Relaxed structures from a DFT study of these cases:
- Al on Si's site in CoSi (P213)
- Al on Co's site in CoSi (P213)

They can include metastable forms and reference structures, such as a clean host or a free molecule. Learned potentials proposed many of the starting structures, and made any amorphous part.

A periodic cell (AlCo107Si108), relaxed in r2SCAN:
216
Lattice="13.1487 0 0 0 13.1487 0 0 0 13.1487" pbc="T T T"
Co 5.051 0.643 0.62
Co 9.388 0.648 0.625
Co 5.028 5.029 0.64
Co 9.411 5.018 0.636
Co 0.62 5.051 0.643
Co 0.625 9.388 0.648
Co 5.028 9.401 0.637
Co 9.402 9.402 0.639
Al 0.667 0.667 0.667
Si 5.905 2.891 0.683
Si 10.277 2.873 0.668
Si 1.584 3.042 0.69
Si 1.509 7.263 0.687
Si 5.897 7.26 0.685
Si 10.273 7.258 0.684
Si 1.538 11.495 0.687
Si 5.897 11.634 0.682
Si 10.25 11.638 0.676
Si 7.263 0.687 1.509
Si 11.495 0.687 1.538
Co 12.592 2.728 1.542
Si 2.892 5.098 1.527
Si 7.266 5.071 1.507
Si 11.638 5.073 1.502
Si 2.892 9.432 1.51
Si 7.26 9.447 1.506
Si 11.636 9.453 1.511
Co 12.528 11.67 1.518
Si 3.042 0.69 1.584
Co 8.133 2.834 1.551
Co 3.766 2.862 1.55
Co 3.75 7.22 1.553
Co 8.131 7.213 1.552
Co 12.508 7.215 1.554
Co 3.757 11.584 1.556
Co 8.119 11.595 1.552
Co 1.542 12.592 2.728
Co 5.942 3.75 2.835
Co 10.34 3.734 2.81
Co 1.551 8.133 2.834
Co 5.937 8.126 2.832
Co 10.318 8.124 2.831
Co 5.935 12.513 2.829
Co 10.286 12.487 2.85
Si 5.098 1.527 2.892
Si 9.432 1.51 2.892
Co 1.55 3.766 2.862
Si 0.683 5.905 2.891
Si 5.076 5.896 2.882
Si 9.453 5.885 2.874
Si 0.668 10.277 2.873
Si 5.073 10.269 2.878
Si 9.443 10.263 2.876
Si 0.69 1.584 3.042
Si 3.709 3.709 3.709
Si 8.084 3.702 3.698
Si 12.455 3.711 3.704
Co 2.835 5.942 3.75
Co 7.219 5.935 3.745
Co 11.595 5.935 3.74
Si 3.698 8.084 3.702
Si 8.082 8.078 3.698
Si 12.46 8.082 3.699
Co 2.81 10.34 3.734
Co 7.211 10.314 3.746
Co 11.602 10.328 3.727
Si 3.704 12.455 3.711
Si 8.07 12.458 3.706
Si 12.457 12.478 3.691
Co 2.862 1.55 3.766
Co 7.22 1.553 3.75
Co 11.584 1.556 3.757
Co 5.029 0.64 5.028
Co 9.401 0.637 5.028
Co 0.64 5.028 5.029
Co 5.027 5.027 5.027
Co 9.408 5.02 5.019
Co 0.636 9.411 5.018
Co 5.019 9.408 5.02
Co 9.406 9.404 5.02
Co 0.643 0.62 5.051
Si 1.527 2.892 5.098
Si 5.896 2.882 5.076
Si 10.269 2.878 5.073
Si 1.507 7.266 5.071
Si 5.892 7.262 5.07
Si 10.271 7.258 5.067
Si 1.502 11.638 5.073
Si 5.89 11.641 5.072
Si 10.266 11.635 5.073
Si 2.891 0.683 5.905
Si 7.26 0.685 5.897
Si 11.634 0.682 5.897
Co 3.75 2.835 5.942
Co 8.126 2.832 5.937
Co 12.513 2.829 5.935
Si 2.882 5.076 5.896
Si 7.262 5.07 5.892
Si 11.641 5.072 5.89
Co 3.745 7.219 5.935
Co 8.127 7.213 5.934
Co 12.509 7.216 5.931
Si 7.259 9.448 5.89
Si 2.874 9.453 5.885
Si 11.639 9.451 5.883
Co 3.74 11.595 5.935
Co 8.122 11.594 5.938
Co 12.506 11.594 5.928
Co 5.935 3.745 7.219
Co 10.314 3.746 7.211
Co 1.553 3.75 7.22
Co 1.552 8.131 7.213
Co 5.934 8.127 7.213
Co 10.316 8.127 7.21
Co 1.554 12.508 7.215
Co 5.931 12.509 7.216
Co 10.312 12.506 7.213
Si 0.687 1.509 7.263
Si 5.071 1.507 7.266
Si 9.447 1.506 7.26
Si 0.685 5.897 7.26
Si 5.07 5.892 7.262
Si 9.448 5.89 7.259
Si 0.684 10.273 7.258
Si 5.067 10.271 7.258
Si 9.446 10.267 7.257
Co 2.834 1.551 8.133
Co 7.213 1.552 8.131
Co 11.595 1.552 8.119
Si 3.702 3.698 8.084
Si 8.078 3.698 8.082
Si 12.458 3.706 8.07
Co 2.832 5.937 8.126
Co 7.213 5.934 8.127
Co 11.594 5.938 8.122
Si 3.698 8.082 8.078
Si 8.079 8.079 8.079
Si 12.461 8.081 8.075
Co 2.831 10.318 8.124
Co 7.21 10.316 8.127
Co 11.594 10.315 8.12
Si 3.699 12.46 8.082
Si 8.075 12.461 8.081
Si 12.458 12.457 8.07
Co 0.648 0.625 9.388
Co 5.018 0.636 9.411
Co 9.402 0.639 9.402
Si 1.51 2.892 9.432
Si 10.263 2.876 9.443
Co 0.637 5.028 9.401
Co 5.02 5.019 9.408
Co 9.404 5.02 9.406
Si 1.506 7.26 9.447
Si 5.89 7.259 9.448
Si 10.267 7.257 9.446
Co 0.639 9.402 9.402
Co 5.02 9.406 9.404
Co 9.403 9.403 9.403
Si 10.262 11.636 9.44
Si 5.885 2.874 9.453
Si 1.511 11.636 9.453
Si 5.883 11.639 9.451
Si 11.638 0.676 10.25
Si 2.873 0.668 10.277
Si 7.258 0.684 10.273
Co 3.734 2.81 10.34
Co 8.124 2.831 10.318
Co 12.487 2.85 10.286
Si 2.878 5.073 10.269
Si 7.258 5.067 10.271
Si 11.635 5.073 10.266
Co 3.746 7.211 10.314
Co 8.127 7.21 10.316
Co 12.506 7.213 10.312
Si 2.876 9.443 10.263
Si 7.257 9.446 10.267
Si 11.636 9.44 10.262
Co 3.727 11.602 10.328
Co 8.12 11.594 10.315
Co 12.514 11.581 10.301
Si 0.687 1.538 11.495
Si 5.073 1.502 11.638
Si 9.453 1.511 11.636
Co 5.935 3.74 11.595
Co 10.328 3.727 11.602
Co 1.556 3.757 11.584
Si 0.682 5.897 11.634
Si 5.072 5.89 11.641
Si 9.451 5.883 11.639
Co 1.552 8.119 11.595
Co 5.938 8.122 11.594
Co 10.315 8.12 11.594
Si 0.676 10.25 11.638
Si 5.073 10.266 11.635
Si 9.44 10.262 11.636
Co 5.928 12.506 11.594
Co 10.301 12.514 11.581
Co 1.518 12.528 11.67
Si 12.408 12.408 12.408
Co 11.67 1.518 12.528
Co 7.215 1.554 12.508
Si 3.711 3.704 12.455
Si 8.082 3.699 12.46
Si 12.478 3.691 12.457
Co 2.829 5.935 12.513
Co 7.216 5.931 12.509
Co 11.594 5.928 12.506
Si 3.706 8.07 12.458
Si 8.081 8.075 12.461
Si 12.457 8.07 12.458
Co 2.85 10.286 12.487
Co 7.213 10.312 12.506
Co 11.581 10.301 12.514
Si 3.691 12.457 12.478
Si 8.07 12.458 12.457
Co 2.728 1.542 12.592

A periodic cell (AlCo108Si107), relaxed in r2SCAN:
216
Lattice="13.1487 0 0 0 13.1487 0 0 0 13.1487" pbc="T T T"
Co 0.632 0.632 0.632
Co 5.022 0.633 0.631
Co 9.402 0.636 0.636
Co 0.631 5.022 0.633
Co 5.022 5.02 0.641
Co 9.406 5.023 0.636
Co 0.636 9.402 0.636
Co 5.021 9.402 0.639
Co 9.403 9.404 0.638
Si 1.501 2.873 0.679
Si 5.891 2.876 0.682
Si 10.273 2.877 0.682
Si 1.506 7.256 0.689
Si 5.887 7.256 0.69
Si 10.273 7.261 0.685
Si 1.503 11.639 0.682
Si 5.888 11.643 0.688
Si 10.27 11.642 0.685
Si 2.873 0.679 1.501
Si 7.256 0.689 1.506
Si 11.639 0.682 1.503
Co 3.742 2.804 1.5
Co 8.137 2.824 1.548
Co 12.501 2.822 1.543
Si 2.878 5.051 1.523
Si 7.268 5.075 1.502
Si 11.643 5.068 1.505
Si 2.877 9.45 1.506
Si 7.259 9.452 1.507
Si 11.642 9.451 1.505
Co 3.745 7.209 1.557
Co 8.13 7.216 1.553
Co 12.508 7.214 1.553
Co 3.744 11.591 1.552
Co 8.126 11.596 1.555
Co 12.507 11.593 1.551
Co 1.5 3.742 2.804
Co 10.321 3.747 2.829
Co 5.982 3.752 2.813
Co 1.548 8.137 2.824
Co 5.937 8.128 2.83
Co 10.319 8.13 2.829
Co 1.543 12.501 2.822
Co 5.932 12.518 2.83
Co 10.316 12.511 2.829
Si 0.679 1.501 2.873
Si 5.051 1.523 2.878
Si 9.45 1.506 2.877
Si 0.682 5.891 2.876
Si 5.065 5.877 2.892
Si 9.453 5.891 2.878
Si 0.682 10.273 2.877
Si 5.069 10.274 2.877
Si 9.45 10.273 2.877
Co 2.804 1.5 3.742
Co 7.209 1.557 3.745
Co 11.591 1.552 3.744
Al 3.7 3.7 3.7
Si 8.09 3.696 3.699
Si 12.462 3.696 3.694
Co 7.221 5.943 3.748
Co 11.594 5.939 3.746
Si 3.699 8.09 3.696
Si 8.081 8.083 3.698
Si 12.462 8.082 3.697
Co 2.829 10.321 3.747
Co 7.211 10.322 3.745
Co 11.593 10.32 3.745
Si 3.694 12.462 3.696
Si 8.076 12.468 3.697
Si 12.459 12.462 3.696
Co 2.813 5.982 3.752
Co 0.633 0.631 5.022
Co 5.02 0.641 5.022
Co 9.402 0.639 5.021
Co 0.641 5.022 5.02
Co 9.407 5.022 5.024
Co 0.636 9.406 5.023
Co 5.024 9.407 5.022
Co 9.404 9.406 5.021
Si 1.523 2.878 5.051
Si 5.877 2.892 5.065
Si 10.274 2.877 5.069
Co 5.056 5.056 5.056
Si 1.502 7.268 5.075
Si 5.895 7.268 5.072
Si 10.273 7.262 5.069
Si 1.505 11.643 5.068
Si 5.887 11.647 5.068
Si 10.27 11.645 5.068
Si 2.876 0.682 5.891
Si 7.256 0.69 5.887
Si 11.643 0.688 5.888
Co 8.128 2.83 5.937
Co 12.518 2.83 5.932
Si 2.892 5.065 5.877
Si 7.268 5.072 5.895
Si 11.647 5.068 5.887
Co 3.748 7.221 5.943
Co 8.134 7.218 5.939
Co 12.51 7.214 5.938
Si 2.878 9.453 5.891
Si 7.261 9.455 5.89
Si 11.642 9.453 5.889
Co 3.746 11.594 5.939
Co 8.127 11.597 5.937
Co 12.509 11.595 5.937
Co 3.752 2.813 5.982
Co 1.557 3.745 7.209
Co 5.943 3.748 7.221
Co 10.322 3.745 7.211
Co 1.553 8.13 7.216
Co 5.939 8.134 7.218
Co 10.321 8.13 7.214
Co 1.553 12.508 7.214
Co 5.938 12.51 7.214
Co 10.319 12.512 7.212
Si 0.689 1.506 7.256
Si 5.075 1.502 7.268
Si 9.452 1.507 7.259
Si 0.69 5.887 7.256
Si 5.072 5.895 7.268
Si 9.455 5.89 7.261
Si 0.685 10.273 7.261
Si 5.069 10.273 7.262
Si 9.452 10.273 7.26
Co 2.824 1.548 8.137
Co 7.216 1.553 8.13
Co 11.596 1.555 8.126
Si 3.696 3.699 8.09
Si 8.083 3.698 8.081
Si 12.468 3.697 8.076
Co 2.83 5.937 8.128
Co 7.218 5.939 8.134
Co 11.597 5.937 8.127
Si 3.698 8.081 8.083
Si 8.082 8.082 8.082
Si 12.464 8.08 8.081
Co 2.829 10.319 8.13
Co 7.214 10.321 8.13
Co 11.595 10.319 8.128
Si 3.697 12.462 8.082
Si 8.081 12.464 8.08
Si 12.463 12.463 8.079
Co 0.636 0.636 9.402
Co 5.023 0.636 9.406
Co 9.404 0.638 9.403
Si 10.273 2.877 9.45
Co 0.639 5.021 9.402
Co 5.022 5.024 9.407
Co 9.406 5.021 9.404
Co 0.638 9.403 9.404
Co 5.021 9.404 9.406
Co 9.404 9.404 9.404
Si 1.506 2.877 9.45
Si 5.891 2.878 9.453
Si 1.507 7.259 9.452
Si 5.89 7.261 9.455
Si 10.273 7.26 9.452
Si 1.505 11.642 9.451
Si 5.889 11.642 9.453
Si 10.272 11.643 9.451
Si 2.877 0.682 10.273
Si 7.261 0.685 10.273
Si 11.642 0.685 10.27
Co 3.747 2.829 10.321
Co 8.13 2.829 10.319
Co 12.511 2.829 10.316
Si 2.877 5.069 10.274
Si 7.262 5.069 10.273
Si 11.645 5.068 10.27
Co 3.745 7.211 10.322
Co 8.13 7.214 10.321
Co 12.512 7.212 10.319
Si 2.877 9.45 10.273
Si 7.26 9.452 10.273
Si 11.643 9.451 10.272
Co 3.745 11.593 10.32
Co 8.128 11.595 10.319
Co 12.51 11.594 10.318
Si 0.682 1.503 11.639
Si 5.068 1.505 11.643
Si 9.451 1.505 11.642
Co 1.552 3.744 11.591
Co 5.939 3.746 11.594
Co 10.32 3.745 11.593
Si 0.688 5.888 11.643
Si 5.068 5.887 11.647
Si 9.453 5.889 11.642
Co 1.555 8.126 11.596
Co 5.937 8.127 11.597
Co 10.319 8.128 11.595
Si 0.685 10.27 11.642
Si 5.068 10.27 11.645
Si 9.451 10.272 11.643
Co 1.551 12.507 11.593
Co 5.937 12.509 11.595
Co 10.318 12.51 11.594
Co 2.822 1.543 12.501
Co 7.214 1.553 12.508
Co 11.593 1.551 12.507
Si 3.696 3.694 12.462
Si 8.082 3.697 12.462
Si 12.462 3.696 12.459
Co 2.83 5.932 12.518
Co 7.214 5.938 12.51
Co 11.595 5.937 12.509
Si 3.697 8.076 12.468
Si 8.08 8.081 12.464
Si 12.463 8.079 12.463
Co 2.829 10.316 12.511
Co 7.212 10.319 12.512
Co 11.594 10.318 12.51
Si 3.696 12.459 12.462
Si 8.079 12.463 12.463
Si 12.46 12.46 12.46
